Relaxed structures from a DFT study of the reaction NH3(g) + Cl* → NH2* + HCl(g) (exchange with a surface group; the molecule's H atom bonds to the surface group's Cl atom, and the rest of the molecule stays on the surface) at a surface Ga atom on otherwise H-covered GaN(0001)

They can include metastable forms and reference structures, such as a clean host or a free molecule. Learned potentials proposed many of the starting structures, and made any amorphous part.

A slab (B3ClF9Ga48H20N49), relaxed in r2SCAN+rVV10 with the first 45 atoms held:
130
Lattice="11.0051 0 0 -5.5026 9.5307 0 0 0 25" pbc="T T F"
F 3.091 1.156 6
F 8.459 2.099 6
F -0.544 3.099 6
F -2.412 4.332 6
F 2.956 5.276 6
F 4.958 6.276 6
F 3.091 7.509 6
F -2.546 8.453 6
F -0.544 9.453 6
B 3.668 0 6.457
B -1.834 3.177 6.457
B 3.668 6.354 6.457
H 9.171 0 6.987
H 0.917 1.588 6.987
H 6.42 1.588 6.987
H 3.668 3.177 6.987
H 0.917 4.765 6.987
H 6.42 4.765 6.987
H -1.834 6.354 6.987
H -4.585 7.942 6.987
H 0.917 7.942 6.987
N 3.668 0 7.997
N 9.171 0 7.997
N 0.917 1.588 7.997
N 6.42 1.588 7.997
N -1.834 3.177 7.997
N 3.668 3.177 7.997
N 0.917 4.765 7.997
N 6.42 4.765 7.997
N -1.834 6.354 7.997
N 3.668 6.354 7.997
N -4.585 7.942 7.997
N 0.917 7.942 7.997
Ga 1.834 0 8.635
Ga 7.337 0 8.635
Ga -0.917 1.588 8.635
Ga 4.586 1.588 8.635
Ga 1.834 3.177 8.635
Ga 7.337 3.177 8.635
Ga -0.917 4.765 8.635
Ga 4.585 4.765 8.635
Ga -3.668 6.354 8.635
Ga 1.834 6.354 8.635
Ga -0.917 7.942 8.635
Ga 4.585 7.942 8.635
N 1.83 -0.001 10.581
N -0.915 1.585 10.58
N 4.586 1.593 10.583
N 1.835 3.178 10.568
N 7.332 3.178 10.58
N -0.914 4.769 10.58
N 4.588 4.76 10.577
N -3.669 6.354 10.567
N 1.829 6.353 10.576
N -0.914 7.939 10.58
N 4.588 7.946 10.575
N 1.834 9.529 10.566
Ga 3.668 -0.001 11.223
Ga 0.918 1.59 11.224
Ga 6.422 1.587 11.221
Ga -1.834 3.177 11.223
Ga 3.668 3.181 11.233
Ga 0.919 4.767 11.228
Ga 6.417 4.767 11.228
Ga -1.836 6.355 11.223
Ga 3.668 6.354 11.219
Ga 0.92 7.94 11.228
Ga 6.417 7.941 11.229
Ga 3.669 9.527 11.226
N 0.919 1.593 13.163
N 6.426 1.583 13.158
N -1.836 3.178 13.189
N 3.663 3.183 13.176
N 0.923 4.764 13.164
N 6.416 4.774 13.165
N -1.84 6.355 13.16
N 3.669 6.354 13.166
N 0.924 7.942 13.163
N 6.418 7.938 13.164
N -1.835 9.529 13.191
N 3.664 9.523 13.159
Ga 4.604 1.609 13.79
Ga 10.097 1.559 13.797
Ga 1.825 3.178 13.844
Ga 7.305 3.181 13.8
Ga -0.901 4.792 13.799
Ga 4.589 4.772 13.825
Ga -3.669 6.356 13.845
Ga 1.834 6.353 13.827
Ga -0.898 7.917 13.802
Ga 4.586 7.943 13.824
Ga -3.7 9.528 13.804
Ga 1.837 9.526 13.842
N 1.811 0.005 15.771
N 4.609 1.601 15.763
N 10.095 1.568 15.756
N 1.823 3.174 15.771
N 7.31 3.178 15.763
N -0.909 4.787 15.76
N 4.593 4.762 15.772
N -3.666 6.357 15.757
N 1.825 6.351 15.757
N -0.905 7.923 15.767
N 4.592 7.95 15.753
N 1.836 9.528 15.753
Ga 9.169 3.178 16.031
Ga -1.835 9.528 16.047
Ga 3.665 6.364 16.314
Ga 3.655 3.18 16.383
Ga 0.915 1.606 16.529
Ga 6.45 1.561 16.522
Ga 0.925 4.767 16.505
Ga 6.432 4.788 16.506
Ga -1.862 6.354 16.516
Ga 6.417 7.922 16.489
Ga 0.937 7.951 16.487
Ga 3.653 9.518 16.489
H 0.955 7.927 18.047
H 6.385 7.922 18.049
H 3.669 9.496 18.046
H 0.847 1.565 18.071
H 6.47 1.568 18.067
H 0.901 4.806 18.057
H 6.438 4.805 18.058
H -1.83 6.359 18.065
N 3.656 6.392 18.339
Cl 3.67 3.106 18.592
H 3.713 5.434 18.704
H 2.797 6.818 18.683
H 4.445 6.928 18.697
